Relaxed structures from a DFT study of a Si vacancy near the interface of pseudomorphic Si0.75Ge0.25 on Si(001)

They can include metastable forms and reference structures, such as a clean host or a free molecule. Learned potentials proposed many of the starting structures, and made any amorphous part.

A periodic cell (Ge30Si209, charge -2), relaxed in HSE06:
239
Lattice="12.174 0 0 0 12.174 0 0 0 32.9198" pbc="T T T"
Si 7.916 0.594 0.679
Si 11.566 1.85 0.684
Si 3.04 3.026 0.703
Si 6.681 4.283 0.681
Ge 10.344 5.47 0.707
Si 1.83 6.679 0.701
Si 5.469 7.921 0.699
Ge 9.12 9.13 0.707
Ge 0.63 10.303 0.684
Si 4.271 11.56 0.709
Ge 0.011 0.024 2.087
Si 3.659 1.213 2.08
Ge 7.311 2.442 2.081
Si 10.97 3.63 2.104
Si 2.407 4.847 2.057
Si 6.108 6.109 2.052
Si 9.753 7.309 2.12
Si 1.232 8.476 2.108
Si 4.856 9.736 2.087
Si 8.469 10.978 2.087
Ge 4.247 5.503 3.441
Si 7.91 6.719 3.441
Si 1.86 0.619 3.473
Si 5.466 1.802 3.466
Si 9.162 3.036 3.482
Si 0.601 4.282 3.463
Si 11.58 7.902 3.483
Si 3.037 9.144 3.471
Si 6.666 10.36 3.467
Ge 10.3 11.576 3.506
Si 3.608 7.329 4.849
Si 7.295 8.528 4.801
Si 10.972 9.719 4.843
Si 2.462 10.987 4.835
Si 6.083 0.013 4.851
Si 9.713 1.256 4.91
Ge 1.202 2.446 4.883
Ge 4.865 3.634 4.887
Ge 8.531 4.889 4.864
Si 0.003 6.087 4.866
Si 7.877 0.661 6.243
Si 1.818 6.701 6.239
Ge 5.475 7.901 6.22
Ge 9.131 9.1 6.225
Ge 0.614 10.392 6.245
Si 4.252 11.638 6.218
Si 11.522 1.848 6.295
Si 3.022 3.068 6.301
Si 6.702 4.27 6.279
Si 10.38 5.483 6.269
Si 3.647 1.25 7.645
Si 7.292 2.462 7.645
Si 2.422 4.899 7.644
Si 6.074 6.069 7.645
Si 9.719 7.266 7.643
Si 1.203 8.519 7.604
Ge 4.872 9.808 7.618
Ge 8.539 11.004 7.645
Si 12.168 0.059 7.675
Si 10.945 3.676 7.671
Si 1.825 0.671 9.028
Si 5.462 1.892 9.012
Si 9.104 3.063 9.034
Si 0.606 4.298 9.029
Si 4.252 5.472 9.014
Si 7.896 6.668 8.998
Ge 11.549 7.945 9.032
Ge 2.997 9.171 9.03
Si 6.7 10.382 9.025
Si 10.373 11.62 9.068
Ge 6.107 0.06 10.4
Si 9.732 1.266 10.422
Si 1.248 2.5 10.406
Si 4.846 3.683 10.425
Si 8.454 4.873 10.403
Si 0.019 6.106 10.419
Ge 3.645 7.292 10.442
Ge 7.304 8.525 10.398
Si 10.949 9.799 10.446
Si 2.367 11.021 10.405
Si 7.936 0.668 11.819
Ge 11.59 1.874 11.819
Si 3.026 3.124 11.823
Si 6.643 4.312 11.82
Ge 10.305 5.535 11.763
Si 1.794 6.713 11.84
Si 5.49 7.899 11.826
Si 9.123 9.192 11.8
Si 0.603 10.379 11.81
Ge 4.213 11.618 11.795
Si 0.008 0.008 13.199
Si 3.598 1.289 13.177
Si 7.3 2.493 13.162
Si 2.424 4.935 13.243
Si 9.679 7.365 13.153
Si 1.225 8.562 13.175
Ge 4.871 9.74 13.204
Si 8.522 11.005 13.175
Ge 10.982 3.756 13.281
Si 6.016 6.114 13.254
Si 7.892 6.723 14.542
Ge 11.528 7.934 14.537
Si 10.35 11.574 14.539
Si 1.821 0.643 14.557
Ge 5.448 1.891 14.574
Si 9.082 3.1 14.564
Si 3.028 9.141 14.589
Si 6.727 10.384 14.57
Si 0.645 4.434 14.692
Si 4.157 5.628 14.692
Si 6.066 0.007 15.941
Ge 9.72 1.237 15.923
Si 8.495 4.904 15.926
Si 7.324 8.541 15.916
Si 10.974 9.786 15.921
Si 2.405 10.98 15.902
Ge 1.224 2.496 15.96
Si 4.814 3.755 15.969
Ge 0.136 6.307 16.204
Si 3.447 7.443 16.162
Si 5.477 7.955 17.248
Si 7.882 0.589 17.31
Si 11.587 1.751 17.331
Si 6.678 4.296 17.292
Si 10.334 5.442 17.279
Si 9.165 9.102 17.273
Si 0.715 10.065 17.265
Si 4.226 11.592 17.279
Si 3.008 3.238 17.379
Si 1.555 7.669 18.04
Si 3.63 1.29 18.627
Si 7.295 2.442 18.638
Si 6.06 6.119 18.645
Si 4.875 9.748 18.64
Si 8.536 10.92 18.636
Si 0.062 11.997 18.58
Si 10.972 3.613 18.653
Si 2.332 5.179 18.678
Si 9.756 7.257 18.651
Si 11.77 7.764 19.771
Si 2.989 8.904 19.776
Si 1.836 0.531 19.962
Si 5.478 1.804 19.996
Si 9.141 3.004 19.995
Si 0.638 4.22 20.007
Si 4.251 5.449 20.014
Si 7.912 6.678 19.99
Si 6.71 10.322 19.993
Si 10.398 11.487 19.965
Si 11.056 9.591 21.212
Si 2.439 10.789 21.205
Si 9.762 1.151 21.325
Si 1.223 2.361 21.328
Si 8.525 4.839 21.347
Si 12.164 6.041 21.336
Si 3.686 7.285 21.345
Si 6.097 12.14 21.342
Si 4.88 3.622 21.354
Si 7.317 8.493 21.355
Si 9.205 9.071 22.637
Si 0.632 10.278 22.637
Si 4.239 11.471 22.63
Si 7.933 0.561 22.694
Si 11.574 1.776 22.697
Si 3.044 2.991 22.691
Si 6.707 4.221 22.711
Si 10.354 5.441 22.708
Si 1.837 6.655 22.678
Si 5.495 7.882 22.718
Si 3.651 1.139 24.016
Si 2.439 4.829 24.047
Si 1.231 8.479 24.043
Si 8.566 10.895 24.025
Si 0.017 12.105 24.025
Si 7.324 2.388 24.059
Si 10.963 3.607 24.058
Si 6.1 6.05 24.069
Si 9.749 7.268 24.059
Si 4.882 9.707 24.058
Si 1.832 0.561 25.4
Si 5.479 1.767 25.391
Si 9.142 3.002 25.427
Si 0.617 4.226 25.416
Si 4.264 5.437 25.414
Si 7.926 6.664 25.426
Si 11.579 7.881 25.416
Si 3.051 9.096 25.413
Si 6.725 10.31 25.399
Si 10.369 11.522 25.408
Si 9.756 1.176 26.781
Si 1.227 2.395 26.77
Si 4.875 3.602 26.762
Si 8.531 4.833 26.785
Si 0.007 6.054 26.781
Si 3.658 7.27 26.775
Si 7.313 8.491 26.782
Si 10.968 9.704 26.783
Si 2.444 10.923 26.777
Si 6.106 12.134 26.769
Si 7.921 0.58 28.141
Si 11.579 1.799 28.145
Si 3.052 3.011 28.136
Si 6.695 4.224 28.136
Si 10.354 5.448 28.147
Si 1.833 6.671 28.143
Si 5.482 7.883 28.137
Si 9.137 9.107 28.147
Si 0.619 10.323 28.144
Si 4.272 11.536 28.137
Si 3.663 1.193 29.507
Si 7.307 2.406 29.509
Si 10.966 3.627 29.515
Si 2.444 4.845 29.501
Si 6.082 6.055 29.5
Si 9.739 7.277 29.506
Si 1.227 8.5 29.509
Si 4.878 9.71 29.5
Si 8.527 10.936 29.512
Si 0.014 12.151 29.509
Si 1.837 0.592 30.875
Si 5.48 1.81 30.882
Si 9.13 3.023 30.873
Si 0.623 4.247 30.873
Si 4.259 5.462 30.878
Si 7.903 6.677 30.863
Si 11.567 7.892 30.861
Si 3.058 9.109 30.872
Si 6.694 10.333 30.871
Si 10.356 11.558 30.869
Si 9.746 1.206 32.247
Si 1.226 2.423 32.241
Si 4.861 3.64 32.25
Si 8.498 4.853 32.224
Si 0.024 6.084 32.232
Si 7.275 8.5 32.228
Si 10.956 9.722 32.208
Si 2.479 10.946 32.229
Si 6.089 12.157 32.246
Si 3.653 7.289 32.253

A periodic cell (Ge30Si209), relaxed in HSE06:
239
Lattice="12.174 0 0 0 12.174 0 0 0 32.9198" pbc="T T T"
Si 7.915 0.599 0.678
Si 11.563 1.855 0.684
Si 3.04 3.032 0.702
Si 6.681 4.289 0.68
Ge 10.342 5.474 0.707
Si 1.831 6.684 0.701
Si 5.472 7.928 0.696
Ge 9.119 9.134 0.704
Ge 0.63 10.308 0.683
Si 4.273 11.566 0.707
Ge 0.013 0.026 2.086
Si 3.662 1.216 2.078
Ge 7.312 2.445 2.08
Si 10.969 3.632 2.104
Si 2.408 4.85 2.058
Si 6.11 6.113 2.051
Si 9.752 7.31 2.119
Si 1.233 8.478 2.107
Si 4.859 9.739 2.085
Si 8.469 10.979 2.086
Ge 4.252 5.498 3.441
Si 7.913 6.714 3.443
Si 1.867 0.612 3.47
Si 5.471 1.797 3.466
Si 9.164 3.031 3.482
Si 0.604 4.277 3.462
Si 11.582 7.895 3.481
Si 3.042 9.137 3.47
Si 6.669 10.354 3.468
Ge 10.304 11.571 3.502
Si 7.297 8.518 4.805
Si 10.974 9.711 4.838
Si 2.471 10.977 4.832
Si 6.09 0.005 4.852
Si 9.718 1.247 4.907
Ge 1.211 2.436 4.878
Ge 4.873 3.627 4.888
Ge 8.534 4.881 4.866
Si 0.006 6.078 4.866
Si 3.613 7.32 4.85
Si 7.886 0.646 6.244
Si 1.824 6.683 6.238
Ge 5.481 7.879 6.227
Ge 9.137 9.087 6.225
Ge 0.622 10.373 6.236
Si 4.263 11.618 6.217
Si 11.533 1.831 6.287
Si 3.032 3.05 6.3
Si 6.71 4.253 6.285
Si 10.386 5.468 6.27
Si 3.656 1.227 7.642
Si 2.43 4.877 7.642
Si 9.721 7.25 7.643
Si 1.21 8.5 7.597
Ge 4.886 9.788 7.622
Ge 8.546 10.988 7.648
Si 0.002 0.036 7.663
Si 7.305 2.442 7.651
Si 10.961 3.655 7.663
Si 6.078 6.045 7.658
Si 1.832 0.636 9.016
Si 5.473 1.856 9.012
Si 9.131 3.036 9.028
Si 0.619 4.268 9.027
Si 4.255 5.432 9.025
Si 7.904 6.65 9.007
Ge 11.558 7.921 9.026
Ge 3.005 9.145 9.023
Si 6.715 10.357 9.035
Si 10.389 11.594 9.064
Ge 6.116 0.03 10.413
Si 9.754 1.236 10.421
Si 1.257 2.458 10.396
Si 4.849 3.63 10.433
Si 8.488 4.846 10.39
Si 0.036 6.08 10.41
Ge 3.656 7.267 10.436
Ge 7.317 8.505 10.42
Si 10.96 9.769 10.441
Si 2.37 10.989 10.398
Si 7.962 0.635 11.816
Ge 11.615 1.833 11.824
Si 3.026 3.032 11.834
Si 6.679 4.259 11.781
Ge 10.334 5.513 11.766
Si 1.81 6.677 11.832
Si 5.487 7.877 11.834
Si 9.152 9.162 11.817
Si 0.61 10.344 11.807
Ge 4.207 11.581 11.795
Si 7.324 2.459 13.149
Si 3.573 1.195 13.234
Si 2.45 4.875 13.201
Si 6.093 6.065 13.19
Si 9.73 7.338 13.178
Si 1.24 8.527 13.171
Ge 4.845 9.717 13.223
Si 8.531 10.974 13.182
Si 0.011 12.131 13.213
Ge 10.999 3.722 13.272
Ge 5.474 1.821 14.545
Si 7.924 6.698 14.528
Si 1.788 0.491 14.649
Si 9.097 3.091 14.559
Si 4.266 5.478 14.572
Ge 11.574 7.954 14.585
Si 2.997 9.097 14.628
Si 6.715 10.366 14.553
Si 10.35 11.565 14.556
Si 0.696 4.358 14.665
Ge 9.695 1.231 15.926
Si 4.895 3.677 15.939
Si 8.55 4.91 15.926
Si 7.318 8.525 15.866
Si 6.048 12.137 15.94
Ge 1.232 2.422 15.957
Si 3.678 7.296 15.97
Si 10.922 9.78 15.976
Si 2.307 10.801 16.108
Ge 0.159 6.237 16.161
Si 5.541 7.91 17.239
Si 7.849 0.592 17.311
Si 11.539 1.829 17.323
Si 3.096 3.058 17.311
Si 6.728 4.28 17.285
Si 10.364 5.504 17.322
Si 9.079 9.141 17.256
Si 4.214 11.518 17.296
Si 0.426 10.13 17.583
Si 2.066 6.966 17.662
Si 3.649 1.199 18.65
Si 7.297 2.442 18.648
Si 6.119 6.098 18.638
Si 9.74 7.357 18.624
Si 4.867 9.682 18.614
Si 8.481 10.947 18.649
Si 10.959 3.667 18.669
Si 2.505 4.886 18.682
Si 12.114 12.16 18.671
Si 11.656 8.198 19.703
Si 2.95 8.811 19.678
Si 1.804 0.574 19.98
Si 5.481 1.798 20.004
Si 9.121 3.061 20.007
Si 0.637 4.294 19.987
Si 4.335 5.422 20.036
Si 7.933 6.72 20.005
Si 6.665 10.319 20.006
Si 10.282 11.612 20.026
Si 0.058 6.261 21.169
Si 2.377 10.767 21.151
Si 1.218 2.431 21.342
Si 3.674 7.268 21.314
Si 10.937 9.767 21.311
Si 9.701 1.25 21.38
Si 4.909 3.606 21.384
Si 8.536 4.895 21.351
Si 7.301 8.519 21.364
Si 6.071 12.143 21.352
Si 10.409 5.565 22.609
Si 4.194 11.469 22.601
Si 7.887 0.603 22.725
Si 11.564 1.838 22.702
Si 3.043 3.028 22.704
Si 6.724 4.256 22.727
Si 1.829 6.709 22.66
Si 5.473 7.91 22.7
Si 9.133 9.128 22.697
Si 0.607 10.332 22.654
Si 3.626 1.153 24.005
Si 10.979 3.709 24.01
Si 2.422 4.872 24.037
Si 9.752 7.309 24.049
Si 1.217 8.522 24.041
Si 4.856 9.73 24.049
Si 0.012 12.167 24.035
Si 7.306 2.429 24.084
Si 6.081 6.083 24.061
Si 8.528 10.953 24.064
Si 1.823 0.599 25.413
Si 5.453 1.793 25.391
Si 9.155 3.066 25.396
Si 0.61 4.27 25.414
Si 4.247 5.476 25.41
Si 7.919 6.693 25.41
Si 11.573 7.916 25.417
Si 3.035 9.127 25.415
Si 6.689 10.343 25.41
Si 10.363 11.563 25.411
Si 9.76 1.23 26.764
Si 1.218 2.435 26.771
Si 4.85 3.632 26.756
Si 8.52 4.867 26.777
Si 0 6.09 26.784
Si 3.646 7.301 26.777
Si 7.306 8.518 26.773
Si 10.962 9.74 26.782
Si 2.434 10.953 26.781
Si 6.084 12.167 26.776
Si 7.919 0.616 28.124
Si 11.573 1.83 28.146
Si 3.04 3.042 28.141
Si 6.683 4.245 28.124
Si 10.344 5.476 28.144
Si 1.826 6.697 28.148
Si 5.478 7.905 28.133
Si 9.13 9.134 28.14
Si 0.613 10.348 28.148
Si 4.26 11.562 28.145
Si 0.008 0.003 29.508
Si 3.652 1.219 29.51
Si 7.299 2.43 29.501
Si 10.958 3.654 29.515
Si 2.436 4.87 29.507
Si 6.075 6.074 29.494
Si 9.732 7.302 29.502
Si 1.222 8.524 29.512
Si 4.874 9.731 29.499
Si 8.524 10.966 29.5
Si 1.831 0.609 30.878
Si 5.476 1.826 30.879
Si 9.123 3.039 30.87
Si 0.616 4.264 30.875
Si 4.257 5.478 30.878
Si 7.899 6.692 30.858
Si 11.562 7.907 30.861
Si 3.057 9.124 30.873
Si 6.694 10.352 30.863
Si 10.352 11.575 30.866
Si 9.742 1.219 32.244
Si 1.221 2.438 32.243
Si 4.859 3.652 32.249
Si 8.494 4.866 32.221
Si 0.02 6.098 32.233
Si 7.274 8.514 32.221
Si 10.953 9.736 32.206
Si 2.477 10.96 32.228
Si 6.088 12.17 32.242
Si 3.652 7.302 32.254

A periodic cell (Ge30Si209, charge -2), relaxed in HSE06:
239
Lattice="12.174 0 0 0 12.174 0 0 0 32.9198" pbc="T T T"
Si 7.911 0.597 0.678
Si 11.559 1.853 0.683
Si 3.032 3.031 0.702
Si 6.675 4.287 0.68
Ge 10.338 5.472 0.704
Si 1.824 6.682 0.699
Si 5.463 7.925 0.699
Ge 9.113 9.131 0.704
Ge 0.624 10.305 0.681
Si 4.266 11.564 0.709
Ge 0.017 0.027 2.085
Si 3.663 1.218 2.078
Ge 7.314 2.445 2.08
Si 10.973 3.633 2.103
Si 2.408 4.852 2.058
Si 6.11 6.112 2.052
Si 9.754 7.31 2.118
Si 1.234 8.479 2.106
Si 4.86 9.74 2.086
Si 8.473 10.98 2.084
Ge 4.254 5.5 3.442
Si 7.917 6.716 3.441
Si 1.872 0.613 3.471
Si 5.475 1.8 3.466
Si 9.17 3.033 3.481
Si 0.608 4.278 3.463
Si 11.587 7.896 3.479
Si 3.045 9.14 3.47
Si 6.675 10.358 3.466
Ge 10.31 11.572 3.501
Si 7.31 8.526 4.799
Si 10.988 9.714 4.837
Si 2.482 10.981 4.835
Si 6.102 0.011 4.851
Si 9.732 1.252 4.906
Ge 1.224 2.44 4.881
Ge 4.883 3.632 4.889
Ge 8.546 4.886 4.864
Si 0.018 6.083 4.865
Si 3.625 7.327 4.851
Si 7.902 0.653 6.242
Si 1.838 6.69 6.238
Ge 5.497 7.894 6.222
Ge 9.152 9.092 6.221
Ge 0.636 10.377 6.238
Si 4.279 11.625 6.218
Si 11.549 1.834 6.289
Si 3.048 3.056 6.305
Si 6.724 4.262 6.282
Si 10.4 5.473 6.267
Si 3.683 1.235 7.647
Si 7.327 2.453 7.646
Si 2.451 4.889 7.643
Si 6.106 6.065 7.648
Si 9.745 7.259 7.639
Si 1.233 8.508 7.602
Ge 4.909 9.8 7.626
Ge 8.569 10.994 7.643
Si 0.024 0.041 7.667
Si 10.981 3.663 7.66
Si 1.859 0.643 9.018
Si 5.507 1.864 9.015
Si 9.152 3.047 9.026
Si 0.638 4.28 9.026
Si 4.286 5.458 9.011
Si 7.933 6.663 9.004
Ge 11.58 7.929 9.028
Ge 3.03 9.155 9.028
Si 6.744 10.369 9.037
Si 10.409 11.598 9.063
Ge 6.163 0.041 10.425
Si 9.772 1.244 10.413
Si 1.282 2.47 10.389
Si 4.896 3.664 10.409
Si 8.525 4.864 10.389
Si 0.06 6.091 10.415
Ge 3.691 7.281 10.442
Ge 7.357 8.518 10.419
Si 10.989 9.778 10.445
Si 2.409 11.002 10.407
Si 8.009 0.64 11.845
Ge 11.628 1.84 11.807
Si 3.072 3.076 11.786
Si 6.722 4.275 11.778
Ge 10.361 5.535 11.783
Si 1.839 6.694 11.831
Si 5.534 7.887 11.833
Si 9.186 9.177 11.83
Si 0.643 10.357 11.807
Ge 4.258 11.588 11.803
Si 3.643 1.265 13.173
Si 7.364 2.481 13.159
Si 2.481 4.884 13.187
Si 6.138 6.075 13.193
Si 9.762 7.364 13.207
Si 1.281 8.545 13.174
Ge 4.917 9.721 13.235
Si 8.604 10.981 13.224
Si 0.042 12.152 13.197
Ge 11.021 3.72 13.262
Si 1.857 0.595 14.536
Ge 5.514 1.845 14.551
Si 9.131 3.105 14.58
Si 0.714 4.353 14.636
Si 4.299 5.492 14.552
Si 7.952 6.72 14.561
Ge 11.618 7.982 14.604
Si 3.055 9.123 14.612
Si 6.787 10.366 14.592
Si 10.442 11.54 14.615
Ge 9.744 1.236 15.937
Ge 1.256 2.436 15.941
Si 4.905 3.695 15.947
Si 3.706 7.291 15.948
Si 7.391 8.537 15.948
Si 2.434 10.977 15.935
Si 6.108 12.161 15.947
Si 8.574 4.926 15.958
Ge 0.171 6.202 16.115
Si 11.116 9.794 16.086
Si 7.897 0.595 17.321
Si 11.571 1.85 17.335
Si 3.103 3.05 17.32
Si 6.733 4.299 17.302
Si 5.53 7.949 17.27
Si 9.215 9.142 17.322
Si 4.274 11.534 17.273
Si 10.396 5.529 17.35
Si 0.829 10.273 17.517
Si 2.038 6.918 17.574
Si 3.642 1.183 18.643
Si 4.579 9.628 18.627
Si 12.158 12.169 18.638
Si 7.298 2.441 18.652
Si 10.97 3.676 18.68
Si 2.492 4.88 18.661
Si 6.127 6.125 18.657
Si 9.917 7.378 18.728
Si 8.444 10.918 18.668
Si 2.175 8.821 19.343
Si 6.519 10.274 19.938
Si 1.79 0.597 20.013
Si 5.462 1.804 20.001
Si 9.127 3.041 20.013
Si 0.634 4.293 20.019
Si 4.291 5.481 20.036
Si 7.987 6.731 19.999
Si 11.872 8.018 20.02
Si 10.311 11.532 20
Si 3.441 7.384 21.138
Si 2.29 10.75 21.122
Si 7.226 8.513 21.338
Si 6.023 12.114 21.326
Si 9.707 1.19 21.354
Si 1.199 2.437 21.355
Si 4.862 3.631 21.362
Si 8.504 4.872 21.36
Si 12.153 6.11 21.375
Si 10.919 9.703 21.366
Si 5.316 7.9 22.581
Si 4.123 11.454 22.567
Si 7.859 0.572 22.69
Si 11.539 1.814 22.709
Si 3.022 3.027 22.714
Si 6.675 4.247 22.714
Si 10.328 5.467 22.714
Si 1.824 6.666 22.702
Si 9.064 9.119 22.694
Si 0.57 10.352 22.692
Si 3.601 1.136 23.993
Si 6.005 6.104 24.002
Si 1.186 8.508 24.04
Si 4.81 9.712 24.003
Si 7.275 2.405 24.058
Si 10.927 3.637 24.072
Si 2.414 4.853 24.076
Si 9.695 7.297 24.057
Si 8.485 10.94 24.067
Si 12.149 12.162 24.07
Si 1.802 0.596 25.419
Si 5.427 1.775 25.379
Si 9.099 3.017 25.425
Si 0.584 4.246 25.429
Si 4.237 5.461 25.422
Si 7.849 6.688 25.386
Si 11.535 7.905 25.41
Si 3.009 9.116 25.405
Si 6.637 10.326 25.391
Si 10.317 11.555 25.424
Si 9.716 1.202 26.795
Si 1.2 2.423 26.788
Si 4.844 3.616 26.758
Si 8.475 4.86 26.76
Si 12.144 6.08 26.78
Si 3.626 7.295 26.774
Si 7.268 8.51 26.765
Si 10.933 9.727 26.782
Si 2.414 10.942 26.777
Si 6.052 12.15 26.769
Si 7.879 0.59 28.139
Si 3.028 3.035 28.145
Si 6.664 4.232 28.133
Si 10.309 5.466 28.13
Si 1.803 6.69 28.14
Si 5.453 7.899 28.137
Si 9.099 9.12 28.134
Si 0.59 10.339 28.142
Si 4.235 11.554 28.147
Si 11.548 1.816 28.151
Si 3.638 1.212 29.513
Si 7.281 2.417 29.509
Si 10.935 3.648 29.509
Si 2.422 4.867 29.504
Si 6.058 6.067 29.495
Si 9.711 7.292 29.496
Si 1.205 8.517 29.508
Si 4.856 9.725 29.502
Si 8.501 10.947 29.506
Si 12.165 12.165 29.51
Si 1.816 0.604 30.879
Si 5.461 1.82 30.886
Si 9.11 3.03 30.871
Si 0.6 4.26 30.868
Si 4.241 5.474 30.88
Si 7.883 6.685 30.858
Si 11.545 7.9 30.854
Si 3.04 9.119 30.872
Si 6.676 10.341 30.871
Si 10.335 11.565 30.865
Si 9.736 1.213 32.244
Si 1.212 2.437 32.239
Si 8.486 4.86 32.22
Si 0.011 6.095 32.229
Si 7.264 8.507 32.225
Si 10.944 9.729 32.204
Si 2.469 10.957 32.228
Si 6.08 12.166 32.246
Si 4.849 3.651 32.251
Si 3.643 7.301 32.254

A periodic cell (Ge30Si209, charge -1, net moment 1 μB), relaxed in HSE06:
239
Lattice="12.174 0 0 0 12.174 0 0 0 32.9198" pbc="T T T"
Si 7.919 0.592 0.678
Si 11.568 1.848 0.682
Si 3.043 3.025 0.701
Si 6.684 4.283 0.68
Ge 10.346 5.468 0.705
Si 1.834 6.677 0.699
Si 5.473 7.92 0.698
Ge 9.122 9.128 0.704
Ge 0.633 10.301 0.682
Si 4.275 11.559 0.707
Ge 0.02 0.022 2.084
Si 3.669 1.212 2.077
Ge 7.319 2.44 2.079
Si 10.977 3.628 2.101
Si 2.415 4.846 2.056
Si 6.117 6.109 2.052
Si 9.76 7.306 2.118
Si 1.24 8.474 2.106
Si 4.866 9.735 2.085
Si 8.477 10.976 2.085
Ge 4.258 5.497 3.439
Si 7.921 6.715 3.442
Si 1.875 0.61 3.468
Si 5.478 1.796 3.465
Si 9.173 3.03 3.48
Si 0.611 4.276 3.459
Si 11.59 7.895 3.479
Si 3.049 9.136 3.468
Si 6.677 10.355 3.466
Ge 10.312 11.571 3.501
Si 3.626 7.322 4.848
Si 7.311 8.524 4.802
Si 10.987 9.713 4.837
Si 2.481 10.978 4.831
Si 6.101 0.007 4.851
Si 9.729 1.25 4.906
Ge 1.221 2.438 4.874
Ge 4.883 3.628 4.886
Ge 8.546 4.882 4.863
Si 0.018 6.081 4.861
Si 7.898 0.652 6.242
Si 1.836 6.689 6.233
Ge 5.495 7.889 6.22
Ge 9.152 9.096 6.226
Ge 0.634 10.378 6.237
Si 4.273 11.624 6.215
Si 11.546 1.835 6.284
Si 3.04 3.057 6.296
Si 6.722 4.258 6.281
Si 10.398 5.474 6.264
Si 3.666 1.237 7.637
Si 7.316 2.449 7.649
Si 2.444 4.888 7.637
Si 6.099 6.058 7.648
Si 9.741 7.258 7.638
Si 1.226 8.507 7.596
Ge 4.901 9.795 7.619
Ge 8.567 11.001 7.649
Si 0.018 0.044 7.664
Si 10.977 3.663 7.655
Si 1.847 0.65 9.018
Si 5.48 1.869 9.006
Si 9.148 3.045 9.019
Si 0.632 4.284 9.021
Si 4.275 5.454 9.009
Si 7.927 6.656 9.001
Ge 11.575 7.929 9.025
Ge 3.021 9.154 9.022
Si 6.733 10.367 9.027
Si 10.409 11.612 9.072
Ge 6.126 0.039 10.401
Si 9.776 1.264 10.428
Si 1.275 2.481 10.392
Si 4.875 3.662 10.415
Si 8.518 4.853 10.385
Si 0.053 6.092 10.413
Ge 3.673 7.276 10.435
Ge 7.339 8.512 10.407
Si 10.979 9.78 10.44
Si 2.391 11.001 10.396
Si 7.969 0.652 11.798
Ge 11.635 1.888 11.838
Si 3.051 3.086 11.807
Si 6.711 4.269 11.768
Ge 10.354 5.529 11.777
Si 1.826 6.691 11.834
Si 5.517 7.878 11.822
Si 9.168 9.173 11.811
Si 0.629 10.361 11.802
Ge 4.231 11.574 11.798
Si 7.358 2.474 13.142
Si 3.628 1.254 13.167
Si 2.478 4.905 13.22
Si 6.125 6.067 13.177
Si 9.737 7.353 13.182
Si 1.256 8.543 13.17
Ge 4.861 9.69 13.233
Si 8.526 10.99 13.155
Si 0.026 12.165 13.184
Ge 11.055 3.787 13.331
Si 1.841 0.596 14.54
Ge 5.507 1.835 14.535
Si 7.933 6.713 14.536
Si 10.338 11.601 14.507
Si 9.125 3.115 14.563
Si 4.306 5.51 14.568
Ge 11.587 7.961 14.581
Si 3.026 9.02 14.642
Si 6.736 10.352 14.557
Si 0.755 4.474 14.767
Ge 9.722 1.246 15.919
Si 4.903 3.68 15.925
Si 8.561 4.923 15.928
Si 7.302 8.513 15.903
Si 10.905 9.82 15.895
Si 2.42 10.924 15.898
Si 6.085 12.143 15.924
Ge 1.272 2.458 15.954
Si 3.539 7.161 16.055
Ge 0.242 6.417 16.344
Si 5.456 7.866 17.226
Si 0.573 10.325 17.244
Si 7.88 0.589 17.299
Si 11.574 1.832 17.313
Si 3.12 3.068 17.337
Si 6.731 4.278 17.281
Si 10.376 5.508 17.329
Si 9.117 9.121 17.27
Si 4.245 11.526 17.26
Si 1.048 8.258 18.311
Si 2.45 5.019 18.456
Si 3.671 1.185 18.628
Si 7.305 2.432 18.637
Si 6.07 6.079 18.638
Si 4.833 9.672 18.591
Si 8.487 10.927 18.638
Si 12.162 12.146 18.634
Si 10.971 3.659 18.662
Si 9.673 7.294 18.665
Si 2.926 8.945 19.782
Si 0.693 4.278 19.909
Si 4.224 5.426 19.943
Si 11.546 7.873 19.941
Si 1.827 0.573 19.971
Si 5.483 1.796 19.995
Si 9.135 3.025 19.997
Si 7.868 6.676 20.013
Si 6.649 10.303 19.98
Si 10.328 11.537 19.985
Si 2.392 10.829 21.225
Si 9.73 1.19 21.349
Si 1.221 2.429 21.305
Si 4.858 3.628 21.331
Si 0.002 6.051 21.307
Si 3.621 7.256 21.288
Si 10.952 9.702 21.321
Si 6.076 12.133 21.341
Si 8.51 4.847 21.353
Si 7.273 8.501 21.36
Si 4.215 11.486 22.635
Si 7.903 0.571 22.704
Si 11.572 1.808 22.682
Si 3.034 3.013 22.688
Si 6.681 4.23 22.701
Si 10.354 5.451 22.687
Si 1.813 6.667 22.68
Si 5.432 7.886 22.682
Si 9.123 9.098 22.692
Si 0.603 10.309 22.674
Si 3.628 1.158 24.017
Si 2.424 4.842 24.048
Si 6.064 6.063 24.048
Si 1.209 8.491 24.049
Si 4.848 9.709 24.049
Si 0.002 12.147 24.038
Si 7.293 2.402 24.059
Si 10.953 3.625 24.053
Si 9.736 7.273 24.053
Si 8.522 10.924 24.061
Si 1.818 0.582 25.411
Si 5.456 1.779 25.395
Si 9.124 3.015 25.415
Si 0.602 4.239 25.418
Si 4.246 5.45 25.415
Si 7.901 6.67 25.407
Si 11.559 7.89 25.418
Si 3.029 9.107 25.418
Si 6.683 10.318 25.409
Si 10.352 11.542 25.413
Si 9.74 1.194 26.781
Si 1.215 2.413 26.778
Si 4.857 3.614 26.764
Si 8.511 4.843 26.774
Si 12.168 6.065 26.783
Si 3.644 7.281 26.777
Si 7.299 8.496 26.774
Si 10.956 9.718 26.782
Si 2.429 10.936 26.78
Si 6.079 12.145 26.775
Si 7.906 0.587 28.138
Si 11.565 1.81 28.146
Si 3.041 3.023 28.142
Si 6.682 4.229 28.134
Si 10.337 5.455 28.14
Si 1.822 6.679 28.145
Si 5.473 7.888 28.136
Si 9.124 9.114 28.14
Si 0.607 10.331 28.146
Si 4.255 11.545 28.145
Si 3.653 1.203 29.512
Si 7.298 2.412 29.506
Si 10.955 3.637 29.514
Si 2.436 4.854 29.505
Si 6.075 6.06 29.499
Si 9.731 7.284 29.501
Si 1.221 8.508 29.51
Si 4.872 9.716 29.5
Si 8.519 10.942 29.508
Si 0.005 12.16 29.509
Si 1.829 0.596 30.877
Si 5.475 1.814 30.883
Si 9.123 3.025 30.872
Si 0.615 4.251 30.872
Si 4.256 5.466 30.88
Si 7.899 6.68 30.86
Si 11.561 7.894 30.858
Si 3.055 9.112 30.872
Si 6.69 10.336 30.869
Si 10.35 11.56 30.866
Si 9.746 1.208 32.245
Si 1.224 2.427 32.241
Si 8.497 4.855 32.221
Si 0.023 6.087 32.231
Si 7.276 8.502 32.225
Si 10.955 9.724 32.205
Si 2.48 10.95 32.227
Si 6.09 12.16 32.244
Si 4.861 3.643 32.25
Si 3.654 7.293 32.254
